Relaxed structures from a DFT study of these cases:
- interstitial P in Mo3Si (Pm-3n)
- P on Si's site in Mo3Si (Pm-3n)
- P on Mo's site in Mo3Si (Pm-3n)

They can include metastable forms and reference structures, such as a clean host or a free molecule. Learned potentials proposed many of the starting structures, and made any amorphous part.

A periodic cell (Mo162PSi54), relaxed in r2SCAN:
217
Lattice="14.6531 0 0 0 14.6531 0 0 0 14.6531" pbc="T T T"
Si 4.936 0.008 0.014
Mo 8.558 2.446 0.003
Mo 10.996 2.44 -0.001
Si 9.771 4.876 -0.001
Mo 6.104 7.336 0.001
Mo 8.541 7.317 0.001
Mo 10.975 7.303 0.002
Mo 13.423 7.321 0.003
Mo 3.67 7.35 0
Si 0.02 9.723 0.009
Si 9.752 9.741 0.007
Si 4.874 9.78 0.004
Mo 1.197 12.212 0.023
Mo 3.645 12.222 0.004
Mo 6.087 12.205 0.002
Mo 8.512 12.197 0.009
Mo 10.917 12.165 0.016
P 14.03 14.03 0.623
Mo 2.501 0.033 1.216
Mo 2.462 4.924 1.221
Mo 7.328 4.889 1.221
Mo 12.204 4.875 1.222
Mo 12.177 9.708 1.238
Mo 2.433 9.78 1.229
Mo 7.313 9.762 1.226
Mo 7.321 14.65 1.23
Mo 11.958 0.005 1.329
Mo 4.881 1.227 2.44
Mo 14.63 1.197 2.441
Si 7.312 2.446 2.447
Si 12.199 2.438 2.44
Si 2.441 2.451 2.434
Mo 14.649 3.645 2.432
Mo 4.889 3.67 2.441
Mo 9.762 3.656 2.448
Mo 4.89 6.111 2.445
Mo 9.76 6.096 2.446
Mo 14.651 6.087 2.448
Si 2.442 7.335 2.445
Si 7.321 7.324 2.445
Mo 4.88 8.549 2.448
Mo 4.873 10.99 2.447
Mo 4.875 13.431 2.449
Mo 9.718 1.227 2.469
Si 12.201 7.297 2.45
Mo 9.751 8.533 2.453
Mo 14.644 8.512 2.456
Mo 14.637 10.917 2.489
Mo 9.738 10.974 2.459
Si 2.438 12.213 2.454
Si 7.297 12.203 2.452
Si 12.151 12.151 2.502
Mo 9.708 13.415 2.476
Mo 0.005 13.324 2.695
Mo 2.44 0.001 3.657
Mo 2.443 4.887 3.654
Mo 7.326 4.884 3.664
Mo 12.206 4.873 3.663
Mo 12.194 9.738 3.679
Mo 2.439 9.761 3.673
Mo 7.315 9.762 3.669
Mo 12.165 14.637 3.736
Mo 7.303 14.652 3.678
Si 4.876 0.001 4.882
Si 14.644 0.02 4.93
Mo 1.219 2.439 4.866
Mo 3.662 2.444 4.875
Mo 6.102 2.446 4.887
Mo 8.541 2.444 4.896
Mo 10.98 2.439 4.892
Mo 13.424 2.433 4.873
Si 4.884 4.886 4.882
Si 9.765 4.88 4.888
Si 14.649 4.874 4.874
Mo 1.218 7.319 4.887
Mo 3.66 7.323 4.884
Mo 6.102 7.325 4.887
Mo 8.542 7.32 4.889
Mo 10.984 7.315 4.891
Mo 13.428 7.313 4.891
Si 4.88 9.765 4.888
Si 9.756 9.756 4.897
Si 14.646 9.752 4.912
Mo 1.227 12.184 4.935
Mo 3.656 12.205 4.891
Mo 6.096 12.207 4.893
Mo 8.533 12.2 4.902
Mo 10.974 12.194 4.915
Mo 13.415 12.177 4.945
Si 9.741 14.646 4.901
Mo 7.317 -0.001 6.112
Mo 2.443 4.886 6.096
Mo 7.325 4.884 6.106
Mo 12.205 4.88 6.104
Mo 2.444 9.757 6.112
Mo 7.32 9.764 6.111
Mo 12.2 9.751 6.121
Mo 12.197 14.644 6.142
Mo 2.446 14.651 6.095
Mo 0.002 1.224 7.321
Mo 4.89 1.223 7.319
Mo 9.766 1.218 7.334
Si 2.449 2.448 7.299
Si 7.328 2.442 7.327
Si 12.208 2.442 7.318
Mo 0 3.67 7.303
Mo 4.888 3.666 7.32
Mo 9.769 3.66 7.33
Mo -0.001 6.104 7.317
Mo 4.886 6.108 7.323
Mo 9.766 6.102 7.328
Si 2.442 7.326 7.325
Si 7.325 7.325 7.328
Si 12.208 7.321 7.329
Mo -0.001 8.541 7.336
Mo 4.884 8.547 7.328
Mo 9.764 8.542 7.333
Mo 4.884 10.989 7.327
Mo 9.762 10.984 7.338
Si 2.446 12.206 7.341
Si 7.324 12.208 7.332
Mo 4.889 13.432 7.325
Mo 9.762 13.428 7.34
Mo 14.65 13.423 7.332
Mo 14.652 10.975 7.35
Si 12.203 12.201 7.356
Mo 2.456 0.006 8.519
Mo 7.336 -0.001 8.549
Mo 2.45 4.896 8.534
Mo 7.33 4.886 8.545
Mo 12.208 4.89 8.542
Mo 2.446 9.766 8.551
Mo 7.325 9.766 8.551
Mo 12.207 9.76 8.557
Mo 12.205 14.651 8.566
Mo 1.24 2.47 9.712
Mo 3.677 2.456 9.747
Mo 13.432 2.462 9.729
Si 0.005 4.895 9.743
Si 0.008 14.639 9.717
Si 4.91 0.005 9.758
Mo 8.557 2.443 9.767
Mo 10.999 2.443 9.766
Mo 6.119 2.45 9.757
Si 4.893 4.893 9.76
Si 9.771 4.884 9.767
Mo 1.223 7.334 9.763
Mo 3.666 7.333 9.765
Mo 6.108 7.33 9.767
Mo 8.547 7.325 9.769
Mo 10.989 7.326 9.769
Mo 13.432 7.328 9.765
Si 0.001 9.771 9.777
Si 4.886 9.771 9.769
Si 9.765 9.765 9.773
Mo 1.227 12.213 9.772
Mo 3.67 12.212 9.764
Mo 6.111 12.208 9.763
Mo 8.549 12.205 9.773
Mo 10.99 12.206 9.781
Mo 13.431 12.204 9.778
Si 9.78 14.649 9.779
Mo 2.484 0.014 10.929
Mo 7.35 0 10.983
Mo 2.456 4.906 10.976
Mo 7.333 4.888 10.987
Mo 12.212 4.889 10.983
Mo 2.444 9.778 10.991
Mo 7.323 9.769 10.993
Mo 12.205 9.762 10.997
Mo 12.222 14.649 11.008
Mo 0.005 1.309 11.989
Mo 4.941 1.24 12.183
Mo 9.787 1.219 12.214
Si 7.354 2.449 12.205
Si 12.219 2.441 12.202
Si 2.482 2.482 12.171
Mo 0.014 3.724 12.17
Mo 4.906 3.677 12.197
Mo 9.778 3.662 12.209
Mo 0.006 6.134 12.197
Mo 4.896 6.119 12.203
Mo 9.766 6.102 12.207
Si 7.326 7.328 12.211
Si 12.206 7.312 12.207
Si 2.448 7.354 12.204
Mo 9.757 8.541 12.209
Mo 4.886 8.557 12.21
Mo 14.651 8.558 12.207
Mo 0.001 10.996 12.213
Mo 4.887 10.999 12.21
Mo 9.761 10.98 12.214
Si 2.451 12.219 12.212
Si 7.335 12.208 12.211
Si 12.213 12.199 12.215
Mo 0.033 13.437 12.152
Mo 4.924 13.432 12.191
Mo 9.78 13.424 12.22
Mo 2.664 0.005 13.344
Mo 7.332 0.002 13.429
Mo 2.47 4.941 13.413
Mo 7.334 4.89 13.43
Mo 12.213 4.881 13.426
Mo 12.184 9.718 13.426
Mo 2.439 9.787 13.434
Mo 7.319 9.766 13.435
Mo 12.212 14.63 13.456
Si 0.527 0.527 14.126
Mo 3.724 2.484 14.639
Mo 6.134 2.456 14.647
Mo 13.437 2.501 14.62
Mo 1.309 2.664 14.648
Si 4.895 4.91 14.648
Si 14.639 4.936 14.645
Mo 13.324 11.958 14.648
Si 9.723 14.644 14.633
Mo 1.224 7.332 14.651

A periodic cell (Mo162PSi54), relaxed in r2SCAN:
217
Lattice="14.6531 0 0 0 14.6531 0 0 0 14.6531" pbc="T T T"
Si 4.874 0.003 0.009
Si 9.758 0 0.005
Mo 3.626 2.445 0.045
Mo 6.086 2.434 0.014
Mo 11.01 2.428 0.009
Si 4.911 4.88 0.004
Si 14.563 5.06 0.01
Mo 6.123 7.336 -0.001
Mo 8.555 7.321 -0.001
Si 4.9 9.784 0.004
Si 9.767 9.763 0.001
Mo 1.223 12.187 0.014
Mo 3.674 12.192 0.007
Mo 6.111 12.214 0.008
Mo 8.544 12.209 0.005
Mo 10.977 12.197 0.005
Mo 13.412 12.16 0.012
P 1.221 1.574 0.868
Mo 7.335 4.882 1.22
Mo 12.211 4.871 1.206
Mo 2.489 4.956 1.194
Mo 2.454 9.77 1.225
Mo 7.334 9.764 1.225
Mo 12.204 9.755 1.223
Mo 12.179 14.618 1.242
Mo 7.324 14.651 1.229
Mo 2.543 14.456 1.337
Mo 9.771 1.213 2.445
Si 7.338 2.437 2.442
Si 12.221 2.433 2.439
Mo 0.062 3.62 2.351
Mo 9.778 3.653 2.438
Mo 0.021 6.084 2.441
Mo 4.901 6.108 2.442
Mo 9.777 6.096 2.439
Si 2.452 7.334 2.433
Si 7.338 7.321 2.444
Si 12.218 7.307 2.432
Mo 0.001 8.528 2.442
Mo 4.898 8.542 2.448
Mo 9.773 8.536 2.442
Mo 9.765 10.979 2.446
Mo 9.759 13.421 2.449
Mo 4.916 1.2 2.477
Mo 4.912 3.661 2.455
Mo 14.645 10.947 2.453
Mo 4.902 10.977 2.461
Si 2.451 12.129 2.493
Si 7.337 12.199 2.452
Si 12.193 12.184 2.454
Mo 4.921 13.406 2.478
Mo 14.634 13.356 2.501
Mo 14.552 1.105 2.64
Si 2.572 2.489 2.606
Mo 12.231 4.866 3.649
Mo 2.456 4.894 3.652
Mo 7.336 4.879 3.663
Mo 2.449 9.745 3.675
Mo 12.208 9.749 3.664
Mo 7.333 9.76 3.669
Mo 2.461 14.594 3.739
Mo 7.337 14.647 3.674
Mo 12.174 14.618 3.689
Si 0.011 4.853 4.848
Mo 1.219 2.428 4.909
Mo 3.683 2.431 4.935
Mo 6.119 2.437 4.898
Mo 8.552 2.437 4.886
Mo 10.985 2.434 4.881
Mo 13.421 2.435 4.903
Si 4.892 4.882 4.885
Si 9.776 4.878 4.876
Mo 1.225 7.313 4.878
Mo 3.67 7.322 4.885
Mo 6.111 7.324 4.885
Mo 8.554 7.32 4.882
Mo 10.996 7.314 4.875
Mo 13.438 7.311 4.873
Si 0.001 9.749 4.891
Si 4.89 9.761 4.894
Si 9.77 9.757 4.885
Mo 1.221 12.181 4.914
Mo 3.669 12.193 4.914
Mo 6.11 12.199 4.904
Mo 8.548 12.2 4.895
Mo 10.985 12.192 4.896
Mo 13.426 12.182 4.902
Si 4.903 14.641 4.912
Si 9.758 14.643 4.896
Si 14.645 14.602 4.966
Mo 2.447 4.883 6.093
Mo 7.331 4.882 6.102
Mo 12.211 4.882 6.089
Mo 2.445 9.755 6.115
Mo 7.33 9.763 6.11
Mo 12.208 9.757 6.106
Mo 2.45 14.642 6.148
Mo 7.33 14.649 6.116
Mo 12.193 14.635 6.119
Mo 4.891 1.219 7.34
Mo 9.761 1.217 7.332
Mo 14.641 1.217 7.325
Si 2.435 2.446 7.331
Si 7.328 2.441 7.332
Si 12.195 2.438 7.311
Mo 4.892 3.666 7.328
Mo 9.764 3.662 7.319
Mo 14.645 3.665 7.307
Mo 4.889 6.107 7.32
Mo 9.767 6.104 7.316
Mo 14.651 6.107 7.298
Si 2.445 7.328 7.318
Si 7.33 7.326 7.322
Si 12.209 7.326 7.315
Mo 4.89 8.548 7.326
Mo 9.768 8.546 7.323
Mo 14.651 8.546 7.319
Mo 4.888 10.989 7.339
Mo 9.765 10.986 7.332
Mo 14.65 10.98 7.34
Si 2.442 12.204 7.347
Si 7.325 12.21 7.339
Si 12.205 12.201 7.334
Mo 4.887 13.432 7.346
Mo 9.762 13.426 7.335
Mo 14.646 13.421 7.35
Mo 2.447 4.9 8.527
Mo 7.327 4.888 8.544
Mo 12.198 4.892 8.523
Mo 2.444 9.776 8.549
Mo 7.328 9.773 8.549
Mo 12.206 9.769 8.547
Mo 2.442 0.001 8.568
Mo 7.323 0.001 8.559
Mo 12.197 14.648 8.553
Mo 13.396 2.444 9.711
Mo 1.196 2.462 9.725
Mo 3.67 2.457 9.732
Si 14.647 4.928 9.693
Mo 1.221 7.352 9.744
Si 4.877 0.01 9.788
Si 14.644 0.01 9.761
Mo 6.107 2.45 9.772
Mo 8.54 2.444 9.774
Mo 10.973 2.443 9.759
Si 4.892 4.899 9.76
Si 9.754 4.889 9.756
Mo 3.671 7.344 9.752
Mo 6.112 7.339 9.758
Mo 8.548 7.332 9.763
Mo 10.984 7.337 9.756
Mo 13.424 7.343 9.751
Si 4.886 9.78 9.769
Si 9.765 9.773 9.77
Si 14.65 9.777 9.767
Mo 1.217 12.217 9.783
Mo 3.658 12.222 9.784
Mo 6.099 12.22 9.782
Mo 8.542 12.214 9.775
Mo 10.984 12.21 9.772
Mo 13.426 12.211 9.774
Si 9.757 14.651 9.775
Mo 2.421 0.001 11.011
Mo 7.318 0.004 10.999
Mo 12.194 0 10.987
Mo 2.456 4.926 10.956
Mo 7.334 4.89 10.986
Mo 12.165 4.905 10.951
Mo 2.444 9.798 10.988
Mo 7.328 9.779 10.991
Mo 12.206 9.775 10.988
Si 2.532 2.432 12.035
Mo 14.53 3.714 11.999
Mo 14.606 1.249 12.14
Mo 4.884 1.236 12.224
Mo 9.76 1.222 12.213
Si 7.319 2.449 12.225
Si 12.184 2.439 12.215
Mo 4.9 3.702 12.204
Mo 9.763 3.664 12.206
Mo 4.93 6.144 12.19
Mo 9.761 6.109 12.206
Mo 14.64 6.139 12.17
Si 7.341 7.339 12.206
Si 12.203 7.335 12.196
Si 2.449 7.402 12.167
Mo 4.898 8.572 12.204
Mo 9.768 8.551 12.208
Mo 14.648 8.568 12.195
Mo 4.884 11.006 12.214
Mo 9.765 10.993 12.213
Mo 14.649 11.002 12.212
Si 2.432 12.248 12.242
Si 7.319 12.219 12.217
Si 12.203 12.21 12.213
Mo 4.865 13.446 12.229
Mo 9.759 13.432 12.216
Mo 14.639 13.443 12.201
Mo 7.318 0.004 13.442
Mo 7.332 4.889 13.431
Mo 12.196 4.891 13.393
Mo 2.566 5.096 13.382
Mo 2.451 9.788 13.43
Mo 7.332 9.777 13.434
Mo 12.203 9.767 13.429
Mo 12.183 14.641 13.434
Mo 2.381 0.092 13.476
Mo 1.221 3.084 14.011
Si 9.777 4.87 14.646
Mo 10.988 7.323 14.646
Mo 1.246 7.37 14.633
Mo 13.426 7.363 14.639
Si 0.007 9.765 14.649
Si 14.523 14.489 14.606
Mo 8.548 2.444 14.651
Mo 13.47 2.397 14.65
Mo 3.7 7.385 14.651

A periodic cell (Mo162PSi54), relaxed in r2SCAN:
217
Lattice="14.6531 0 0 0 14.6531 0 0 0 14.6531" pbc="T T T"
Si 4.866 0.002 0.015
Si 9.787 0.002 0.015
Mo 6.116 2.442 0.006
Mo 8.537 2.442 0.006
Si 4.888 4.887 0.005
Si 9.765 4.887 0.005
Mo 3.676 7.33 0.002
Mo 6.108 7.327 0.001
Mo 8.545 7.327 0.001
Mo 10.977 7.33 0.002
Si 4.888 9.77 0.001
Si 9.765 9.77 0.001
Mo 3.675 12.211 0.001
Mo 6.111 12.216 0.003
Mo 8.542 12.216 0.003
Mo 10.978 12.211 0.001
P 0 1.038 0.981
Mo 2.351 0.036 1.203
Mo 7.327 0.004 1.222
Mo 12.302 0.036 1.203
Mo 2.45 4.892 1.218
Mo 7.327 4.884 1.224
Mo 12.203 4.892 1.218
Mo 2.452 9.751 1.225
Mo 7.327 9.774 1.221
Mo 12.201 9.751 1.225
Mo 4.868 1.219 2.449
Mo 9.785 1.219 2.449
Si 7.327 2.439 2.448
Mo 0 3.656 2.441
Mo 4.884 3.665 2.447
Mo 9.769 3.665 2.447
Mo 0 6.09 2.448
Mo 4.89 6.107 2.446
Mo 9.763 6.107 2.446
Si 2.444 7.319 2.443
Si 7.327 7.329 2.442
Si 12.209 7.319 2.443
Mo 0 8.536 2.448
Mo 4.891 8.548 2.443
Mo 9.762 8.548 2.443
Mo 0 10.982 2.443
Mo 4.884 10.989 2.442
Mo 9.769 10.989 2.442
Si 2.435 12.218 2.44
Si 7.327 12.216 2.443
Si 12.218 12.218 2.44
Mo 4.868 13.432 2.439
Mo 9.785 13.432 2.439
Si 2.45 2.469 2.484
Si 12.203 2.469 2.484
Mo 0 13.423 2.456
Mo 0 1.238 3.127
Mo 7.327 -0.001 3.661
Mo 2.446 4.892 3.674
Mo 7.327 4.886 3.666
Mo 12.207 4.892 3.674
Mo 2.446 9.765 3.658
Mo 7.327 9.772 3.664
Mo 12.207 9.765 3.658
Mo 2.453 14.648 3.702
Mo 12.2 14.648 3.702
Si 4.894 -0.001 4.888
Si 9.759 -0.001 4.888
Mo 3.677 2.449 4.912
Mo 6.112 2.445 4.888
Mo 8.541 2.445 4.888
Mo 10.976 2.449 4.912
Si 0 4.884 4.897
Si 4.889 4.888 4.889
Si 9.765 4.888 4.889
Mo 1.223 7.322 4.884
Mo 3.666 7.33 4.884
Mo 6.107 7.328 4.883
Mo 8.546 7.328 4.883
Mo 10.987 7.33 4.884
Mo 13.43 7.322 4.884
Si 0 9.757 4.873
Si 4.888 9.768 4.883
Si 9.765 9.768 4.883
Mo 1.232 12.185 4.887
Mo 3.67 12.204 4.887
Mo 6.108 12.21 4.883
Mo 8.545 12.21 4.883
Mo 10.983 12.204 4.887
Mo 13.421 12.185 4.887
Mo 1.255 2.509 5.032
Mo 13.398 2.509 5.032
Si 0 14.521 5.092
Mo 7.327 -0.001 6.109
Mo 2.456 4.908 6.12
Mo 7.327 4.887 6.109
Mo 12.197 4.908 6.12
Mo 2.448 9.76 6.101
Mo 7.327 9.772 6.104
Mo 12.205 9.76 6.101
Mo 2.471 14.65 6.128
Mo 12.182 14.65 6.128
Mo 4.896 1.222 7.335
Mo 9.757 1.222 7.335
Si 7.327 2.444 7.329
Mo 4.892 3.667 7.331
Mo 9.761 3.667 7.331
Mo 0 6.115 7.334
Mo 4.893 6.109 7.329
Mo 9.76 6.109 7.329
Si 2.447 7.332 7.326
Si 7.327 7.33 7.325
Si 12.206 7.332 7.326
Mo 0 8.545 7.313
Mo 4.89 8.549 7.324
Mo 9.763 8.549 7.324
Mo 0 10.971 7.318
Mo 4.888 10.99 7.326
Mo 9.765 10.99 7.326
Si 2.448 12.2 7.32
Si 7.327 12.211 7.327
Si 12.205 12.2 7.32
Mo 4.891 13.431 7.33
Mo 9.762 13.431 7.33
Mo 0 1.237 7.375
Si 2.461 2.446 7.376
Si 12.192 2.446 7.376
Mo 0 3.692 7.386
Mo 0 13.412 7.376
Mo 2.449 9.762 8.541
Mo 7.327 9.769 8.548
Mo 12.204 9.762 8.541
Mo 7.327 -0.001 8.551
Mo 2.453 4.896 8.552
Mo 7.327 4.888 8.55
Mo 12.2 4.896 8.552
Mo 2.457 14.645 8.558
Mo 12.196 14.645 8.558
Si 0 0.017 9.741
Si 0 9.754 9.75
Mo 1.229 12.182 9.74
Mo 13.424 12.182 9.74
Si 4.896 -0.001 9.774
Si 9.757 -0.001 9.774
Mo 3.672 2.444 9.774
Mo 6.111 2.444 9.772
Mo 8.543 2.444 9.772
Mo 10.981 2.444 9.774
Mo 1.227 2.453 9.776
Mo 13.426 2.453 9.776
Si 0 4.901 9.769
Si 4.892 4.887 9.77
Si 9.761 4.887 9.77
Mo 1.225 7.33 9.76
Mo 3.669 7.329 9.764
Mo 6.109 7.33 9.769
Mo 8.544 7.33 9.769
Mo 10.985 7.329 9.764
Mo 13.428 7.33 9.76
Si 4.89 9.768 9.766
Si 9.763 9.768 9.766
Mo 3.666 12.203 9.765
Mo 6.107 12.209 9.77
Mo 8.546 12.209 9.77
Mo 10.987 12.203 9.765
Mo 7.327 -0.001 10.994
Mo 2.457 4.896 10.987
Mo 7.327 4.885 10.993
Mo 12.196 4.896 10.987
Mo 2.451 9.759 10.982
Mo 7.327 9.772 10.99
Mo 12.202 9.759 10.982
Mo 2.453 14.638 10.973
Mo 12.2 14.638 10.973
Mo 0 13.363 12.026
Mo 0 1.224 12.153
Mo 4.89 1.224 12.216
Mo 9.764 1.224 12.216
Si 2.456 2.444 12.181
Si 7.327 2.441 12.216
Si 12.197 2.444 12.181
Mo 0 3.684 12.155
Mo 4.894 3.668 12.213
Mo 9.759 3.668 12.213
Mo 0 6.111 12.193
Mo 4.898 6.11 12.208
Mo 9.755 6.11 12.208
Si 2.451 7.332 12.2
Si 7.327 7.331 12.213
Si 12.202 7.332 12.2
Mo 0 8.53 12.198
Mo 4.894 8.549 12.209
Mo 9.759 8.549 12.209
Mo 0 10.939 12.177
Mo 4.888 10.99 12.212
Mo 9.765 10.99 12.212
Si 2.451 12.187 12.194
Si 7.327 12.213 12.212
Si 12.202 12.187 12.194
Mo 4.887 13.432 12.213
Mo 9.766 13.432 12.213
Mo 2.469 4.924 13.413
Mo 7.327 4.886 13.435
Mo 12.184 4.924 13.413
Mo 2.456 9.743 13.424
Mo 12.197 9.743 13.424
Mo 7.327 9.773 13.433
Mo 2.467 14.646 13.405
Mo 12.186 14.646 13.405
Mo 7.327 14.651 13.438
Si 0 14.149 14.252
Mo 1.286 2.626 14.514
Mo 13.367 2.626 14.514
Mo 3.686 2.45 14.649
Mo 10.967 2.45 14.649
Si 0 4.94 14.64
Mo 1.257 12.077 14.634
Mo 13.397 12.077 14.634
Mo 1.23 7.32 14.651
Mo 13.423 7.32 14.651
Si 0 9.709 14.651

A periodic cell (Mo162PSi53), relaxed in r2SCAN:
216
Lattice="14.6531 0 0 0 14.6531 0 0 0 14.6531" pbc="T T T"
P 0 0 0
Si 4.877 0 0
Si 9.776 0 0
Mo 1.221 2.434 0
Mo 3.663 2.444 0
Mo 6.105 2.441 0
Mo 8.548 2.441 0
Mo 10.99 2.444 0
Mo 13.433 2.434 0
Si 0 4.877 0
Si 4.884 4.885 0
Si 9.769 4.885 0
Mo 1.22 7.327 0
Mo 3.662 7.327 0
Mo 6.105 7.327 0
Mo 8.548 7.327 0
Mo 10.991 7.327 0
Mo 13.433 7.327 0
Si 0 9.776 0
Si 4.884 9.768 0
Si 9.769 9.768 0
Mo 1.221 12.219 0
Mo 3.663 12.209 0
Mo 6.105 12.212 0
Mo 8.548 12.212 0
Mo 10.99 12.209 0
Mo 13.433 12.219 0
Mo 2.434 0 1.221
Mo 7.327 0 1.22
Mo 12.219 0 1.221
Mo 2.44 4.882 1.221
Mo 7.327 4.884 1.221
Mo 12.213 4.882 1.221
Mo 2.44 9.771 1.221
Mo 7.327 9.769 1.221
Mo 12.213 9.771 1.221
Mo 0 1.221 2.434
Mo 4.882 1.221 2.44
Mo 9.771 1.221 2.44
Si 2.443 2.443 2.443
Si 7.327 2.442 2.442
Si 12.21 2.443 2.443
Mo 0 3.663 2.444
Mo 4.884 3.663 2.442
Mo 9.769 3.663 2.442
Mo 0 6.105 2.441
Mo 4.884 6.105 2.442
Mo 9.769 6.105 2.442
Si 2.442 7.327 2.442
Si 7.327 7.327 2.442
Si 12.211 7.327 2.442
Mo 0 8.548 2.441
Mo 4.884 8.548 2.442
Mo 9.769 8.548 2.442
Mo 0 10.99 2.444
Mo 4.884 10.99 2.442
Mo 9.769 10.99 2.442
Si 2.443 12.21 2.443
Si 7.327 12.211 2.442
Si 12.21 12.21 2.443
Mo 0 13.433 2.434
Mo 4.882 13.432 2.44
Mo 9.771 13.432 2.44
Mo 2.444 0 3.663
Mo 7.327 0 3.662
Mo 12.209 0 3.663
Mo 2.442 4.884 3.663
Mo 7.327 4.884 3.663
Mo 12.211 4.884 3.663
Mo 2.442 9.769 3.663
Mo 7.327 9.769 3.663
Mo 12.211 9.769 3.663
Si 0 0 4.877
Si 4.885 0 4.884
Si 9.768 0 4.884
Mo 1.221 2.44 4.882
Mo 3.663 2.442 4.884
Mo 6.105 2.442 4.884
Mo 8.548 2.442 4.884
Mo 10.99 2.442 4.884
Mo 13.432 2.44 4.882
Si 0 4.884 4.885
Si 4.884 4.884 4.884
Si 9.769 4.884 4.884
Mo 1.221 7.327 4.884
Mo 3.663 7.327 4.884
Mo 6.105 7.327 4.884
Mo 8.548 7.327 4.884
Mo 10.99 7.327 4.884
Mo 13.432 7.327 4.884
Si 0 9.769 4.885
Si 4.884 9.769 4.884
Si 9.769 9.769 4.884
Mo 1.221 12.213 4.882
Mo 3.663 12.211 4.884
Mo 6.105 12.211 4.884
Mo 8.548 12.211 4.884
Mo 10.99 12.211 4.884
Mo 13.432 12.213 4.882
Mo 2.441 0 6.105
Mo 7.327 0 6.105
Mo 12.212 0 6.105
Mo 2.442 4.884 6.105
Mo 7.327 4.884 6.105
Mo 12.211 4.884 6.105
Mo 2.442 9.769 6.105
Mo 7.327 9.769 6.105
Mo 12.211 9.769 6.105
Mo 0 1.22 7.327
Mo 4.884 1.221 7.327
Mo 9.769 1.221 7.327
Si 2.442 2.442 7.327
Si 7.327 2.442 7.327
Si 12.211 2.442 7.327
Mo 0 3.662 7.327
Mo 4.884 3.663 7.327
Mo 9.769 3.663 7.327
Mo 0 6.105 7.327
Mo 4.884 6.105 7.327
Mo 9.769 6.105 7.327
Si 2.442 7.327 7.327
Si 7.327 7.327 7.327
Si 12.211 7.327 7.327
Mo 0 8.548 7.327
Mo 4.884 8.548 7.327
Mo 9.769 8.548 7.327
Mo 0 10.991 7.327
Mo 4.884 10.99 7.327
Mo 9.769 10.99 7.327
Si 2.442 12.211 7.327
Si 7.327 12.211 7.327
Si 12.211 12.211 7.327
Mo 0 13.433 7.327
Mo 4.884 13.432 7.327
Mo 9.769 13.432 7.327
Mo 2.441 0 8.548
Mo 7.327 0 8.548
Mo 12.212 0 8.548
Mo 2.442 4.884 8.548
Mo 7.327 4.884 8.548
Mo 12.211 4.884 8.548
Mo 2.442 9.769 8.548
Mo 7.327 9.769 8.548
Mo 12.211 9.769 8.548
Si 0 0 9.776
Si 4.885 0 9.769
Si 9.768 0 9.769
Mo 1.221 2.44 9.771
Mo 3.663 2.442 9.769
Mo 6.105 2.442 9.769
Mo 8.548 2.442 9.769
Mo 10.99 2.442 9.769
Mo 13.432 2.44 9.771
Si 0 4.884 9.768
Si 4.884 4.884 9.769
Si 9.769 4.884 9.769
Mo 1.221 7.327 9.769
Mo 3.663 7.327 9.769
Mo 6.105 7.327 9.769
Mo 8.548 7.327 9.769
Mo 10.99 7.327 9.769
Mo 13.432 7.327 9.769
Si 0 9.769 9.768
Si 4.884 9.769 9.769
Si 9.769 9.769 9.769
Mo 1.221 12.213 9.771
Mo 3.663 12.211 9.769
Mo 6.105 12.211 9.769
Mo 8.548 12.211 9.769
Mo 10.99 12.211 9.769
Mo 13.432 12.213 9.771
Mo 2.444 0 10.99
Mo 7.327 0 10.991
Mo 12.209 0 10.99
Mo 2.442 4.884 10.99
Mo 7.327 4.884 10.99
Mo 12.211 4.884 10.99
Mo 2.442 9.769 10.99
Mo 7.327 9.769 10.99
Mo 12.211 9.769 10.99
Mo 0 1.221 12.219
Mo 4.882 1.221 12.213
Mo 9.771 1.221 12.213
Si 2.443 2.443 12.21
Si 7.327 2.442 12.211
Si 12.21 2.443 12.21
Mo 0 3.663 12.209
Mo 4.884 3.663 12.211
Mo 9.769 3.663 12.211
Mo 0 6.105 12.212
Mo 4.884 6.105 12.211
Mo 9.769 6.105 12.211
Si 2.442 7.327 12.211
Si 7.327 7.327 12.211
Si 12.211 7.327 12.211
Mo 0 8.548 12.212
Mo 4.884 8.548 12.211
Mo 9.769 8.548 12.211
Mo 0 10.99 12.209
Mo 4.884 10.99 12.211
Mo 9.769 10.99 12.211
Si 2.443 12.21 12.21
Si 7.327 12.211 12.211
Si 12.21 12.21 12.21
Mo 0 13.433 12.219
Mo 4.882 13.432 12.213
Mo 9.771 13.432 12.213
Mo 2.434 0 13.433
Mo 7.327 0 13.433
Mo 12.219 0 13.433
Mo 2.44 4.882 13.432
Mo 7.327 4.884 13.432
Mo 12.213 4.882 13.432
Mo 2.44 9.771 13.432
Mo 7.327 9.769 13.432
Mo 12.213 9.771 13.432
